Relaxed structures from a DFT study of the gas-phase reaction Si(OCH3)3(CH2CH2CH3) + C6H5OH → Si(OCH3)2(OC6H5)(CH2CH2CH3) + CH3OH; second reactant: a molecular model of a phenolic hydroxyl, surface modeled: an oxidised carbon mask, or a resist

They can include metastable forms and fragments. Learned potentials proposed many of the starting structures.

A free molecule (11 C, 18 H, 3 O and 1 Si atoms, singlet), relaxed in ωB97X-D3(BJ):
33
pbc="F F F"
C 1.215 1.087 2.13
H 2.007 1.128 1.365
H 0.822 0.057 2.131
H 1.681 1.267 3.111
C 0.117 2.112 1.841
H -0.676 2.032 2.604
H 0.536 3.127 1.951
C -0.505 1.974 0.442
H 0.27 2.096 -0.334
H -1.237 2.782 0.269
Si -1.404 0.385 0.131
O -2.31 0.608 -1.21
C -3.089 -0.439 -1.769
H -3.812 -0.831 -1.034
H -3.642 -0.037 -2.631
H -2.449 -1.27 -2.113
O -2.394 -0.076 1.343
C -2.042 -0.847 2.477
H -2.96 -1.279 2.904
H -1.561 -0.22 3.247
H -1.356 -1.667 2.208
O -0.371 -0.902 -0.06
C 0.753 -0.933 -0.838
C 0.819 -0.265 -2.066
H -0.048 0.297 -2.423
C 1.99 -0.33 -2.824
H 2.037 0.195 -3.782
C 3.092 -1.057 -2.371
H 4.006 -1.104 -2.968
C 3.014 -1.729 -1.147
H 3.869 -2.305 -0.784
C 1.852 -1.668 -0.38
H 1.776 -2.184 0.581

The reactants' complex (12 C, 22 H, 4 O and 1 Si atoms, singlet), relaxed in ωB97X-D3(BJ):
39
pbc="F F F"
C 2.066 1.704 1.081
H 1.594 1.216 1.949
H 1.857 2.785 1.143
H 3.156 1.564 1.17
C 1.53 1.113 -0.222
H 2.049 1.563 -1.087
H 1.769 0.038 -0.256
C 0.014 1.307 -0.384
H -0.506 0.996 0.538
H -0.224 2.379 -0.513
Si -0.717 0.364 -1.796
O -0.621 -1.244 -1.416
C -0.942 -2.245 -2.38
H -0.874 -3.229 -1.892
H -1.965 -2.107 -2.767
H -0.233 -2.209 -3.222
O -2.273 0.795 -2.084
C -3.23 0.91 -1.04
H -4.229 1 -1.493
H -3.22 0.03 -0.375
H -3.041 1.809 -0.428
O 0.08 0.535 -3.212
C 0.078 1.749 -3.942
H 0.665 1.604 -4.861
H 0.539 2.567 -3.361
H -0.948 2.046 -4.217
O -1.436 -1.414 1.228
H -1.144 -1.548 0.304
C -0.342 -1.365 2.041
C -0.498 -0.819 3.32
H -1.483 -0.453 3.62
C 0.595 -0.75 4.182
H 0.465 -0.321 5.181
C 1.851 -1.216 3.782
H 2.706 -1.156 4.46
C 1.999 -1.76 2.505
H 2.975 -2.129 2.177
C 0.911 -1.841 1.634
H 1.026 -2.267 0.634
